Relaxed surfaces of ZnGeO3 (P3112)

Miller indices refer to the conventional cell with roughly a = 5.0 Å, c = 14.4 Å. A slab's termination, or an adsorbate's site, needn't be the most stable one. Unless it was free, the lattice is the bulk crystal's, which may come from another functional.

A (0001) slab (6 Ge, 18 O and 6 Zn atoms), relaxed in r2SCAN:
30
Lattice="5.0153 0 0 -2.5077 4.3434 0 0 0 26.8458" pbc="T T F"
Zn -1.42 3.688 7.3
O 1.986 0.98 7.569
O -0.487 2.067 7.587
O 1.73 3.728 7.574
Ge 3.557 0.813 8.607
Ge 1.086 2.281 8.603
O 2.664 2.126 9.619
O 0.389 3.709 9.616
O 0.145 0.982 9.751
Zn -1.397 3.634 10.337
Zn -0.024 1.361 11.731
O -1.588 3.996 12.298
O 3.195 1.249 12.418
O 0.94 2.888 12.427
Ge 2.508 2.671 13.423
Ge 0 4.165 13.423
O 1.82 1.249 14.428
O -0.94 2.888 14.419
O 1.588 3.996 14.548
Zn 0.024 1.361 15.115
Zn 1.397 3.634 16.509
O -0.145 0.982 17.095
O 2.351 2.126 17.227
O -0.389 3.709 17.23
Ge 1.458 0.813 18.238
Ge -1.086 2.281 18.243
O 3.03 0.98 19.277
O 0.487 2.067 19.259
O -1.73 3.728 19.272
Zn 1.42 3.688 19.546

A (0001) slab with H added as an adsorbate (6 Ge, 1 H, 18 O and 6 Zn atoms, net moment 0.1 μB), relaxed in r2SCAN with the first 20 atoms held:
31
Lattice="5.0153 0 0 -2.5077 4.3434 0 0 0 26.8458" pbc="T T F"
Zn -1.419 3.688 6.05
O 1.986 0.98 6.319
O -0.486 2.067 6.337
O 1.731 3.729 6.324
Ge 3.558 0.813 7.357
Ge 1.086 2.281 7.353
O 2.664 2.126 8.369
O 0.389 3.709 8.366
O 0.145 0.982 8.501
Zn -1.397 3.634 9.087
Zn -0.024 1.361 10.481
O -1.588 3.996 11.048
O 3.195 1.249 11.168
O 0.94 2.888 11.177
Ge 2.508 2.671 12.173
Ge 0 4.165 12.173
O 1.82 1.249 13.178
O -0.94 2.888 13.169
O 1.588 3.996 13.298
Zn 0.024 1.361 13.865
Zn 1.465 3.6 15.272
O -0.13 0.989 15.85
O 2.421 2.081 16.021
O -0.331 3.749 15.98
Ge 1.423 0.81 16.965
Ge -1.01 2.342 16.972
O 0.529 2.077 17.996
O -1.724 3.719 18.001
O 3.076 0.927 18.17
Zn 1.529 3.554 18.888
H 2.842 1.363 19.015

A (0001) slab with H added as an adsorbate (6 Ge, 1 H, 18 O and 6 Zn atoms, net moment 1 μB), relaxed in r2SCAN with the first 20 atoms held:
31
Lattice="5.0153 0 0 -2.5077 4.3434 0 0 0 26.8458" pbc="T T F"
Zn -1.419 3.688 6.05
O 1.986 0.98 6.319
O -0.486 2.067 6.337
O 1.731 3.729 6.324
Ge 3.558 0.813 7.357
Ge 1.086 2.281 7.353
O 2.664 2.126 8.369
O 0.389 3.709 8.366
O 0.145 0.982 8.501
Zn -1.397 3.634 9.087
Zn -0.024 1.361 10.481
O -1.588 3.996 11.048
O 3.195 1.249 11.168
O 0.94 2.888 11.177
Ge 2.508 2.671 12.173
Ge 0 4.165 12.173
O 1.82 1.249 13.178
O -0.94 2.888 13.169
O 1.588 3.996 13.298
Zn 0.024 1.361 13.865
Zn 1.412 3.638 15.277
O -0.129 0.99 15.837
O 2.375 2.116 15.956
O -0.391 3.713 15.957
Ge 1.474 0.818 16.97
Ge -1.069 2.286 16.976
O 3.057 0.967 17.995
O 0.518 2.095 17.975
O -1.733 3.733 17.993
Zn 1.44 3.697 18.493
H 1.442 3.734 20.166

A (0001) slab with H added as an adsorbate (6 Ge, 1 H, 18 O and 6 Zn atoms), relaxed in r2SCAN with the first 20 atoms held:
31
Lattice="5.0153 0 0 -2.5077 4.3434 0 0 0 26.8458" pbc="T T F"
Zn -1.419 3.688 6.05
O 1.986 0.98 6.319
O -0.486 2.067 6.337
O 1.731 3.729 6.324
Ge 3.558 0.813 7.357
Ge 1.086 2.281 7.353
O 2.664 2.126 8.369
O 0.389 3.709 8.366
O 0.145 0.982 8.501
Zn -1.397 3.634 9.087
Zn -0.024 1.361 10.481
O -1.588 3.996 11.048
O 3.195 1.249 11.168
O 0.94 2.888 11.177
Ge 2.508 2.671 12.173
Ge 0 4.165 12.173
O 1.82 1.249 13.178
O -0.94 2.888 13.169
O 1.588 3.996 13.298
Zn 0.024 1.361 13.865
H 2.41 1.663 14.927
Zn 1.264 3.723 15.303
O -0.223 0.986 15.837
O 2.257 2.09 15.8
O -0.521 3.693 15.96
Ge 1.355 0.72 17.079
Ge -1.084 2.246 17.056
O 2.978 0.928 17.945
O 0.493 2.078 17.989
O -1.87 3.643 18.006
Zn 1.342 3.688 18.819

A (0001) slab (6 Ge, 18 O and 6 Zn atoms), relaxed in HSE06+D4 with the first 20 atoms held:
30
Lattice="5.0153 0 0 -2.5077 4.3434 0 0 0 26.8458" pbc="T T F"
Zn -1.419 3.688 6.05
O 1.986 0.98 6.319
O -0.486 2.067 6.337
O 1.731 3.729 6.324
Ge 3.558 0.813 7.357
Ge 1.086 2.281 7.353
O 2.664 2.126 8.369
O 0.389 3.709 8.366
O 0.145 0.982 8.501
Zn -1.397 3.634 9.087
Zn -0.024 1.361 10.481
O -1.588 3.996 11.048
O 3.195 1.249 11.168
O 0.94 2.888 11.177
Ge 2.508 2.671 12.173
Ge 0 4.165 12.173
O 1.82 1.249 13.178
O -0.94 2.888 13.169
O 1.588 3.996 13.298
Zn 0.024 1.361 13.865
Zn 1.403 3.636 15.251
O -0.14 0.982 15.834
O 2.357 2.124 15.961
O -0.386 3.708 15.964
Ge 1.464 0.812 16.962
Ge -1.081 2.281 16.967
O 3.036 0.978 17.992
O 0.493 2.068 17.973
O -1.726 3.728 17.988
Zn 1.425 3.687 18.283

A (0001) slab with H added as an adsorbate (6 Ge, 1 H, 18 O and 6 Zn atoms, net moment 1 μB), relaxed in HSE06+D4 with the first 20 atoms held:
31
Lattice="5.0153 0 0 -2.5077 4.3434 0 0 0 26.8458" pbc="T T F"
Zn -1.419 3.688 6.05
O 1.986 0.98 6.319
O -0.486 2.067 6.337
O 1.731 3.729 6.324
Ge 3.558 0.813 7.357
Ge 1.086 2.281 7.353
O 2.664 2.126 8.369
O 0.389 3.709 8.366
O 0.145 0.982 8.501
Zn -1.397 3.634 9.087
Zn -0.024 1.361 10.481
O -1.588 3.996 11.048
O 3.195 1.249 11.168
O 0.94 2.888 11.177
Ge 2.508 2.671 12.173
Ge 0 4.165 12.173
O 1.82 1.249 13.178
O -0.94 2.888 13.169
O 1.588 3.996 13.298
Zn 0.024 1.361 13.865
Zn 1.481 3.615 15.293
O -0.119 1.003 15.819
O -0.331 3.761 15.935
O 2.442 2.079 15.977
Ge 1.437 0.821 16.928
Ge -0.998 2.359 16.935
O 0.546 2.097 17.921
O -1.72 3.733 17.931
O 3.085 0.952 18.097
H 2.851 1.38 18.937
Zn 1.557 3.55 18.97
